Relaxed surfaces of TeO2 (P41212)

Miller indices refer to the conventional cell with roughly a = 4.8 Å, c = 7.5 Å. A slab's termination, or an adsorbate's site, needn't be the most stable one. Unless it was free, the lattice is the bulk crystal's, which may come from another functional.

A (101) slab (24 O and 12 Te atoms), relaxed in r2SCAN+rVV10:
36
Lattice="4.7879 0 0 0 9.0067 0 0 0 25.219" pbc="T T F"
O 0.894 7.533 7.19
Te 0.077 0.288 7.315
O 4.106 2.343 7.421
O 0.741 4.81 7.673
Te 2.092 6.085 7.983
O 1.449 1.007 8.372
O 3.775 8.631 8.786
Te 4.626 3.393 8.885
O 3.219 4.63 9.112
O 1.691 6.732 9.715
Te 2.557 0.446 10.07
O 3.183 2.195 10.063
Te 0.165 6.42 11.184
O 0.676 4.614 11.325
O 4.146 0.046 11.389
O 1.163 2.014 11.916
Te 2.301 3.51 12.139
O 1.406 7.278 12.309
O 3.8 5.988 12.91
Te 4.695 0.749 13.08
O 3.557 2.245 13.303
O 1.752 4.213 13.83
O 3.07 8.652 13.893
Te 2.559 6.845 14.035
Te 0.163 3.813 15.149
O 0.789 2.064 15.156
O 4.085 6.534 15.504
O 0.825 8.636 16.107
Te 2.232 0.866 16.334
O 1.381 4.634 16.433
O 3.843 3.252 16.847
Te 4.486 7.181 17.236
O 3.135 8.456 17.546
O 1.712 1.916 17.798
Te 2.471 3.971 17.904
O 3.288 5.733 18.029

A (100) slab (24 O and 12 Te atoms), relaxed in r2SCAN+rVV10:
36
Lattice="4.7879 0 0 0 7.6287 0 0 0 28.3956" pbc="T T F"
Te 2.245 5.633 7.297
O 0.716 4.593 7.462
O 1.693 7.248 8.01
O 4.045 2.275 8.26
O 3.196 5.062 8.853
Te 4.593 3.683 9.255
Te 0.092 0.142 9.466
O 1.235 1.499 10.089
O 0.709 6.292 10.496
O 3.141 3.327 10.711
O 3.627 0.482 11.1
Te 2.52 1.878 11.74
Te 2.206 5.713 11.842
O 1.02 4.327 12.35
O 4.127 2.303 13.037
O 1.684 7.14 12.967
O 3.428 5.15 13.532
Te 4.651 3.824 14.051
Te 0.137 0.01 14.345
O 1.36 1.336 14.863
O 3.104 3.325 15.428
O 0.661 6.117 15.359
O 3.768 0.513 16.045
Te 2.582 1.899 16.554
Te 2.268 5.692 16.655
O 1.161 4.296 17.295
O 1.647 7.141 17.685
O 4.079 2.477 17.899
O 3.553 5.314 18.307
Te 4.696 3.956 18.929
Te 0.194 7.497 19.141
O 1.592 1.248 19.543
O 0.743 6.089 20.136
O 3.095 3.434 20.385
O 4.072 0.779 20.934
Te 2.543 1.818 21.099

A (201) slab (40 O and 20 Te atoms), relaxed in r2SCAN+rVV10 with the first 23 atoms held:
60
Lattice="4.7879 0 0 0 15.991 0 0 0 26.6083" pbc="T T F"
Te 2.28 3.275 11.702
O 3.634 5.792 11.684
O 4.132 15.782 11.698
O 1.154 1.759 11.794
O 3.05 8.672 11.976
Te 0.114 13.09 12.273
Te 2.508 6.982 12.626
O 0.656 11.4 12.922
O 3.548 2.322 13.104
Te 4.674 0.806 13.197
O 1.738 4.29 13.2
O 1.24 14.28 13.214
O 4.132 7.069 13.982
Te 2.28 10.553 13.986
O 3.634 13.07 13.968
O 1.154 9.038 14.078
O 3.05 15.951 14.26
Te 0.114 4.377 14.557
Te 2.508 14.261 14.91
O 0.656 2.687 15.206
O 3.548 9.6 15.388
Te 4.674 8.085 15.481
O 1.738 11.569 15.484
O 0.798 3.336 7.083
Te 2.246 4.52 7.196
O 4.017 1.049 7.306
Te 0.024 14.794 7.796
O 0.871 13.174 8.111
O 1.604 5.83 8.296
O 3.274 3.628 8.547
Te 4.633 2.188 8.595
O 1.277 15.903 8.683
O 0.842 10.631 9.327
Te 2.207 11.887 9.384
O 3.649 14.602 9.352
O 4.133 8.233 9.467
O 3.099 1.44 9.87
Te 0.052 5.937 10.02
Te 2.492 15.748 10.41
O 0.731 4.21 10.577
O 3.322 10.893 10.729
Te 4.618 9.432 10.763
O 1.708 13.035 10.823
O 1.293 6.985 10.938
O 1.391 5.512 15.471
O 3.857 4.42 16.347
Te 2.277 1.956 16.389
O 4.051 14.45 16.382
O 1.025 0.494 16.519
O 3.206 7.1 16.642
Te 0.143 11.452 16.867
Te 2.456 5.413 17.102
O 0.765 9.891 17.496
O 1.787 3.269 17.606
O 1.382 12.816 17.7
Te 4.574 15.536 17.825
O 3.351 0.96 17.862
O 3.879 11.721 18.758
O 3.083 14.465 19.109
Te 2.431 12.742 19.292

A (112) slab (40 O and 20 Te atoms), relaxed in r2SCAN+rVV10:
60
Lattice="6.7711 0 0 0 10.2002 0 0 0 26.8881" pbc="T T F"
O 6.477 4.117 7.429
Te 6.723 6.036 7.449
O 4.646 1.937 7.503
O 0.264 8.191 7.806
O 4.862 6.242 7.897
Te 6.284 2.264 8.17
Te 3.469 7.393 8.716
O 0.798 5.965 9.131
O 4.692 8.735 9.15
O 6.623 0.328 9.605
Te 6.757 8.688 9.605
O 2.971 1.438 9.819
Te 3.506 3.247 9.773
O 2.211 8.95 9.759
O 5.53 2.871 9.866
O 1.426 3.535 10.328
O 3.696 6.316 10.275
Te 0.275 4.851 10.963
Te 3.308 10.039 10.959
O 3.801 3.681 11.601
O 1.397 6.199 11.733
O 2.017 0.493 12.183
Te 3.394 6.435 12.231
O 5.425 6.982 12.185
Te 0.025 1.102 12.257
O 3.015 8.282 12.283
O 6.31 9.482 12.295
O 4.699 1.324 12.757
O 0.374 3.863 12.776
Te 3.542 2.637 13.444
Te 6.618 7.737 13.444
O 0.374 1.411 14.112
O 4.699 3.95 14.131
Te 0.025 4.172 14.631
O 6.31 5.992 14.593
O 3.015 7.192 14.605
O 2.017 4.781 14.705
O 5.425 8.492 14.703
Te 3.394 9.04 14.657
O 1.397 9.275 15.155
O 3.801 1.593 15.288
Te 0.275 0.423 15.925
Te 3.308 5.435 15.93
O 1.426 1.739 16.56
O 3.696 9.159 16.613
O 5.53 2.403 17.022
Te 3.506 2.027 17.115
O 2.971 3.836 17.069
O 2.211 6.524 17.129
O 6.623 4.946 17.283
Te 6.757 6.786 17.283
O 4.692 6.74 17.739
O 0.798 9.509 17.757
Te 3.469 8.081 18.172
Te 6.284 3.01 18.718
O 4.862 9.232 18.991
O 0.264 7.283 19.082
O 4.646 3.337 19.385
Te 6.723 9.438 19.439
O 6.477 1.157 19.459
